Relaxed structures: P63/mmc BaNiO3(10-10) on P63mc MgTe(10-10)

4 cells of BaNiO3(10-10) on 3 of MgTe(10-10), with [0001] along [1-210]; the film is strained by −0.7% and −4.4% in the plane and +1.3% along its normal. The learned potential PET-MAD placed the film on the substrate, for up to three pairs of terminations. DFT then relaxed up to 6 Å on each side of the interface, with the rest of the substrate held and the rest of the film rigid, and the same atoms of each slab alone.

The interface (40 Ba, 30 Mg, 40 Ni, 120 O and 30 Te atoms), relaxed in r2SCAN+rVV10:
260
Lattice="4.5544 0 0 0 22.3084 0 0 0 56" pbc="T T F"
Te 4.552 4.424 6.981
Te 4.552 11.861 6.981
Te 4.552 19.297 6.981
Mg 0.001 6.939 7.84
Mg 0.001 14.375 7.84
Mg 0.001 21.811 7.84
Mg 2.276 3.749 8.403
Mg 2.276 11.185 8.403
Mg 2.276 18.621 8.403
Te 2.28 0.881 8.538
Te 2.28 8.317 8.538
Te 2.28 15.753 8.538
Te 2.277 4.636 11.108
Te 2.277 12.072 11.108
Te 2.277 19.508 11.108
Mg 2.276 7.42 11.199
Mg 2.276 14.856 11.199
Mg 2.276 22.292 11.199
Te 0 0.947 12.453
Mg 0 3.738 12.453
Te 0 8.383 12.453
Mg 0 11.174 12.453
Te 0 15.819 12.453
Mg 0 18.61 12.453
Mg 0 0.02 15.082
Te 0 4.665 15.082
Mg 0 7.456 15.082
Te 0 12.101 15.082
Mg 0 14.892 15.082
Te 0 19.537 15.082
Te 2.277 0.947 16.397
Mg 2.277 3.738 16.397
Te 2.277 8.383 16.397
Mg 2.277 11.174 16.397
Te 2.277 15.819 16.397
Mg 2.277 18.61 16.397
Mg 2.277 0.02 19.027
Te 2.277 4.665 19.027
Mg 2.277 7.456 19.027
Te 2.277 12.101 19.027
Mg 2.277 14.892 19.027
Te 2.277 19.537 19.027
Te 4.553 1.134 20.033
Te 0.001 8.515 20.102
Te 0 15.893 20.315
Mg 4.548 3.873 20.473
Mg 4.554 11.297 20.5
Mg 0.017 18.738 20.514
Mg 0.011 7.291 22.506
Mg 4.545 0.184 22.562
Mg 0.021 14.697 22.841
Te 0.239 19.857 23.107
Te 4.442 4.635 23.235
Te 4.484 11.848 23.255
Te 2.28 1.391 23.639
Te 2.286 8.175 23.783
Te 2.299 15.84 24
Mg 2.133 4.954 25.186
Mg 2.061 10.621 25.175
Mg 2.025 21.459 25.249
Ba 0.044 2.076 26.197
Ba 0.024 18.527 26.198
O 0.236 4.903 26.299
Ba 0.06 7.711 26.318
O 0.226 10.502 26.291
Ba 0.063 13.454 26.276
O 0.182 21.555 26.255
O 0.068 16.005 26.535
O 2.445 3.648 26.874
O 2.449 6.13 26.933
O 2.436 11.74 26.918
O 2.405 20.303 26.915
O 2.407 0.471 26.973
O 2.442 9.279 26.987
O 2.346 14.747 27.261
O 2.343 17.29 27.252
Ni 3.561 21.547 27.744
Ni 1.321 4.875 27.786
Ni 3.606 4.875 27.758
Ni 1.311 10.507 27.793
Ni 3.595 10.51 27.763
Ni 1.272 21.55 27.778
Ni 1.212 16.021 27.954
Ni 3.479 16.02 27.956
O 0.135 0.513 28.508
O 0.178 3.591 28.51
O 0.17 9.244 28.545
O 0.167 11.762 28.511
O 0.132 20.295 28.488
O 0.181 6.137 28.56
O 0.07 14.754 28.683
O 0.069 17.295 28.666
O 2.48 4.853 29.217
O 2.468 10.499 29.231
O 2.431 21.558 29.214
Ba 2.403 2.06 29.449
O 2.346 16.028 29.44
Ba 2.411 7.678 29.481
Ba 2.383 13.271 29.513
Ba 2.372 18.782 29.492
Ba 0.123 4.866 31.097
Ba 0.118 10.478 31.104
Ba 0.099 16.031 31.136
Ba 0.11 21.577 31.097
O 0.112 2.084 31.293
O 0.112 7.661 31.293
O 0.112 13.238 31.293
O 0.112 18.815 31.293
O 2.389 0.828 32.02
O 2.39 3.338 32.016
O 2.389 6.406 32.02
O 2.39 8.915 32.016
O 2.389 11.983 32.02
O 2.39 14.493 32.016
O 2.389 17.56 32.02
O 2.39 20.07 32.016
Ni 1.251 2.084 32.756
Ni 3.528 2.084 32.756
Ni 1.251 7.661 32.756
Ni 3.528 7.661 32.756
Ni 1.251 13.238 32.756
Ni 3.528 13.238 32.756
Ni 1.251 18.815 32.756
Ni 3.528 18.816 32.756
O 0.112 0.831 33.495
O 0.113 3.338 33.493
O 0.112 6.408 33.495
O 0.113 8.915 33.493
O 0.112 11.985 33.495
O 0.113 14.492 33.493
O 0.112 17.562 33.495
O 0.113 20.07 33.493
O 2.389 2.086 34.219
O 2.389 7.663 34.219
O 2.389 13.24 34.219
O 2.389 18.817 34.219
Ba 2.39 4.873 34.398
Ba 2.39 10.45 34.398
Ba 2.39 16.027 34.398
Ba 2.39 21.604 34.398
Ba 0.113 2.084 36.039
Ba 0.113 7.661 36.039
Ba 0.113 13.238 36.039
Ba 0.113 18.816 36.039
O 0.112 4.873 36.217
O 0.112 10.45 36.217
O 0.112 16.027 36.217
O 0.112 21.604 36.217
O 2.39 0.55 36.941
O 2.389 3.617 36.944
O 2.39 6.127 36.941
O 2.389 9.194 36.944
O 2.39 11.704 36.941
O 2.389 14.771 36.944
O 2.39 17.281 36.941
O 2.389 20.348 36.944
Ni 1.251 4.873 37.68
Ni 3.528 4.873 37.681
Ni 1.251 10.45 37.68
Ni 3.528 10.45 37.681
Ni 1.251 16.027 37.68
Ni 3.528 16.027 37.681
Ni 1.251 21.604 37.68
Ni 3.528 21.604 37.681
O 0.113 0.55 38.418
O 0.112 3.619 38.42
O 0.113 6.127 38.418
O 0.112 9.196 38.42
O 0.113 11.704 38.418
O 0.112 14.773 38.42
O 0.113 17.281 38.418
O 0.112 20.351 38.42
O 2.389 4.874 39.144
O 2.389 10.451 39.144
O 2.389 16.028 39.144
O 2.389 21.605 39.144
Ba 2.39 2.084 39.323
Ba 2.39 7.661 39.323
Ba 2.39 13.238 39.323
Ba 2.39 18.816 39.323
Ba 0.113 4.873 40.964
Ba 0.113 10.45 40.964
Ba 0.113 16.027 40.964
Ba 0.113 21.604 40.964
O 0.112 2.084 41.142
O 0.112 7.661 41.142
O 0.112 13.238 41.142
O 0.112 18.815 41.142
O 2.389 0.828 41.869
O 2.39 3.338 41.866
O 2.389 6.406 41.869
O 2.39 8.915 41.866
O 2.389 11.983 41.869
O 2.39 14.493 41.866
O 2.389 17.56 41.869
O 2.39 20.07 41.866
Ni 1.251 2.084 42.605
Ni 3.528 2.084 42.606
Ni 1.251 7.661 42.605
Ni 3.528 7.661 42.606
Ni 1.251 13.238 42.605
Ni 3.528 13.238 42.606
Ni 1.251 18.815 42.605
Ni 3.528 18.816 42.606
O 0.112 0.831 43.344
O 0.113 3.338 43.343
O 0.112 6.408 43.344
O 0.113 8.915 43.343
O 0.112 11.985 43.344
O 0.113 14.492 43.343
O 0.112 17.562 43.344
O 0.113 20.07 43.343
O 2.389 2.086 44.069
O 2.389 7.663 44.069
O 2.389 13.24 44.069
O 2.389 18.817 44.069
Ba 2.39 4.873 44.248
Ba 2.39 10.45 44.248
Ba 2.39 16.027 44.248
Ba 2.39 21.604 44.248
Ba 0.11 2.084 45.858
Ba 0.11 7.661 45.858
Ba 0.11 13.239 45.858
Ba 0.11 18.816 45.858
O 0.114 4.874 46.085
O 0.114 10.451 46.085
O 0.114 16.029 46.085
O 0.114 21.606 46.085
O 2.391 0.573 46.838
O 2.39 3.596 46.84
O 2.391 6.15 46.838
O 2.39 9.173 46.84
O 2.391 11.727 46.838
O 2.39 14.75 46.84
O 2.391 17.304 46.838
O 2.39 20.327 46.84
Ni 1.246 4.874 47.581
Ni 3.534 4.875 47.582
Ni 1.246 10.451 47.581
Ni 3.534 10.452 47.582
Ni 1.246 16.028 47.581
Ni 3.534 16.029 47.582
Ni 1.246 21.605 47.581
Ni 3.534 21.606 47.582
O 0.113 0.59 48.282
O 0.112 3.579 48.282
O 0.113 6.167 48.282
O 0.112 9.156 48.282
O 0.113 11.744 48.282
O 0.112 14.733 48.282
O 0.113 17.321 48.282
O 0.112 20.31 48.282
Ba 2.389 2.088 49.02
O 2.388 4.875 49.02
Ba 2.389 7.665 49.02
O 2.388 10.452 49.02
Ba 2.389 13.242 49.02
O 2.388 16.029 49.02
Ba 2.389 18.819 49.02
O 2.388 21.606 49.02

The strained slab of P63/mmc BaNiO3(10-10) alone (40 Ba, 40 Ni and 120 O atoms), relaxed in r2SCAN+rVV10:
200
Lattice="4.5544 0 0 0 22.3084 0 0 0 35.84" pbc="T T F"
Ba 0.117 2.094 6.594
O 0.115 4.881 6.601
Ba 0.113 7.671 6.594
O 0.119 10.458 6.601
Ba 0.121 13.248 6.594
O 0.116 16.035 6.601
Ba 0.116 18.825 6.594
O 0.118 21.612 6.601
O 2.395 0.585 7.323
O 2.392 3.599 7.323
O 2.392 6.162 7.323
O 2.396 9.176 7.323
O 2.396 11.739 7.323
O 2.393 14.753 7.323
O 2.393 17.316 7.323
O 2.395 20.33 7.323
Ni 1.259 4.881 8.027
Ni 3.525 4.881 8.027
Ni 1.263 10.458 8.027
Ni 3.53 10.458 8.027
Ni 1.26 16.035 8.027
Ni 3.527 16.035 8.027
Ni 1.262 21.612 8.027
Ni 3.528 21.612 8.027
O 0.118 0.571 8.765
O 0.115 3.614 8.765
O 0.115 6.148 8.765
O 0.119 9.191 8.766
O 0.119 11.725 8.765
O 0.116 14.768 8.766
O 0.116 17.302 8.765
O 0.118 20.345 8.766
O 2.392 4.881 9.512
O 2.397 10.458 9.512
O 2.393 16.035 9.512
O 2.395 21.613 9.512
Ba 2.392 2.092 9.742
Ba 2.394 7.669 9.742
Ba 2.396 13.246 9.743
Ba 2.395 18.824 9.743
Ba 0.116 4.881 11.329
Ba 0.118 10.458 11.33
Ba 0.117 16.035 11.329
Ba 0.117 21.612 11.33
O 0.118 2.092 11.537
O 0.118 7.669 11.537
O 0.118 13.246 11.537
O 0.118 18.824 11.537
O 2.395 0.837 12.264
O 2.396 3.347 12.261
O 2.395 6.414 12.264
O 2.396 8.924 12.261
O 2.395 11.991 12.264
O 2.396 14.501 12.261
O 2.395 17.568 12.264
O 2.396 20.078 12.261
Ni 1.257 2.092 13
Ni 3.534 2.092 13.001
Ni 1.257 7.669 13
Ni 3.534 7.669 13.001
Ni 1.257 13.246 13
Ni 3.534 13.247 13.001
Ni 1.257 18.824 13
Ni 3.534 18.824 13.001
O 0.118 0.839 13.739
O 0.119 3.346 13.738
O 0.118 6.416 13.739
O 0.119 8.923 13.738
O 0.118 11.993 13.739
O 0.119 14.501 13.738
O 0.118 17.57 13.739
O 0.119 20.078 13.738
O 2.396 2.094 14.464
O 2.396 7.671 14.464
O 2.396 13.248 14.464
O 2.396 18.825 14.464
Ba 2.396 4.881 14.643
Ba 2.396 10.458 14.643
Ba 2.396 16.035 14.643
Ba 2.396 21.612 14.643
Ba 0.119 2.092 16.284
Ba 0.119 7.669 16.284
Ba 0.119 13.247 16.284
Ba 0.119 18.824 16.284
O 0.118 4.881 16.462
O 0.118 10.458 16.462
O 0.118 16.035 16.462
O 0.118 21.612 16.462
O 2.396 0.558 17.186
O 2.395 3.625 17.189
O 2.396 6.135 17.186
O 2.395 9.202 17.189
O 2.396 11.712 17.186
O 2.395 14.78 17.189
O 2.396 17.289 17.186
O 2.395 20.357 17.189
Ni 1.257 4.881 17.925
Ni 3.534 4.881 17.925
Ni 1.257 10.458 17.925
Ni 3.534 10.458 17.925
Ni 1.257 16.035 17.925
Ni 3.534 16.035 17.925
Ni 1.257 21.612 17.925
Ni 3.534 21.612 17.925
O 0.119 0.558 18.662
O 0.118 3.627 18.664
O 0.119 6.135 18.662
O 0.118 9.204 18.664
O 0.119 11.712 18.662
O 0.118 14.782 18.664
O 0.119 17.289 18.662
O 0.118 20.359 18.664
O 2.396 4.882 19.389
O 2.396 10.459 19.389
O 2.396 16.036 19.389
O 2.396 21.613 19.389
Ba 2.396 2.092 19.567
Ba 2.396 7.669 19.567
Ba 2.396 13.247 19.567
Ba 2.396 18.824 19.567
Ba 0.119 4.881 21.209
Ba 0.119 10.458 21.209
Ba 0.119 16.035 21.209
Ba 0.119 21.612 21.209
O 0.118 2.092 21.387
O 0.118 7.669 21.387
O 0.118 13.246 21.387
O 0.118 18.824 21.387
O 2.395 0.837 22.114
O 2.396 3.347 22.111
O 2.395 6.414 22.114
O 2.396 8.924 22.111
O 2.395 11.991 22.114
O 2.396 14.501 22.111
O 2.395 17.568 22.114
O 2.396 20.078 22.111
Ni 1.257 2.092 22.85
Ni 3.534 2.092 22.85
Ni 1.257 7.669 22.85
Ni 3.534 7.669 22.85
Ni 1.257 13.246 22.85
Ni 3.534 13.247 22.85
Ni 1.257 18.824 22.85
Ni 3.534 18.824 22.85
O 0.118 0.839 23.589
O 0.119 3.346 23.587
O 0.118 6.416 23.589
O 0.119 8.923 23.587
O 0.118 11.993 23.589
O 0.119 14.501 23.587
O 0.118 17.57 23.589
O 0.119 20.078 23.587
O 2.396 2.094 24.313
O 2.396 7.671 24.313
O 2.396 13.248 24.313
O 2.396 18.825 24.313
Ba 2.396 4.881 24.492
Ba 2.396 10.458 24.492
Ba 2.396 16.035 24.492
Ba 2.396 21.612 24.492
Ba 0.117 2.093 26.103
Ba 0.117 7.67 26.103
Ba 0.117 13.247 26.103
Ba 0.117 18.824 26.103
O 0.12 4.883 26.33
O 0.12 10.46 26.33
O 0.12 16.037 26.33
O 0.12 21.614 26.33
O 2.397 0.581 27.083
O 2.396 3.604 27.084
O 2.397 6.158 27.083
O 2.396 9.181 27.084
O 2.397 11.736 27.083
O 2.396 14.758 27.084
O 2.397 17.313 27.083
O 2.396 20.335 27.084
Ni 1.252 4.882 27.825
Ni 3.54 4.883 27.826
Ni 1.252 10.46 27.825
Ni 3.54 10.46 27.826
Ni 1.252 16.037 27.825
Ni 3.54 16.037 27.826
Ni 1.252 21.614 27.825
Ni 3.54 21.614 27.826
O 0.119 0.598 28.527
O 0.118 3.587 28.527
O 0.119 6.175 28.527
O 0.118 9.164 28.527
O 0.119 11.752 28.527
O 0.118 14.741 28.527
O 0.119 17.329 28.527
O 0.118 20.319 28.527
Ba 2.396 2.096 29.265
O 2.394 4.883 29.265
Ba 2.396 7.673 29.265
O 2.394 10.46 29.265
Ba 2.396 13.25 29.265
O 2.394 16.037 29.265
Ba 2.396 18.827 29.265
O 2.394 21.614 29.265
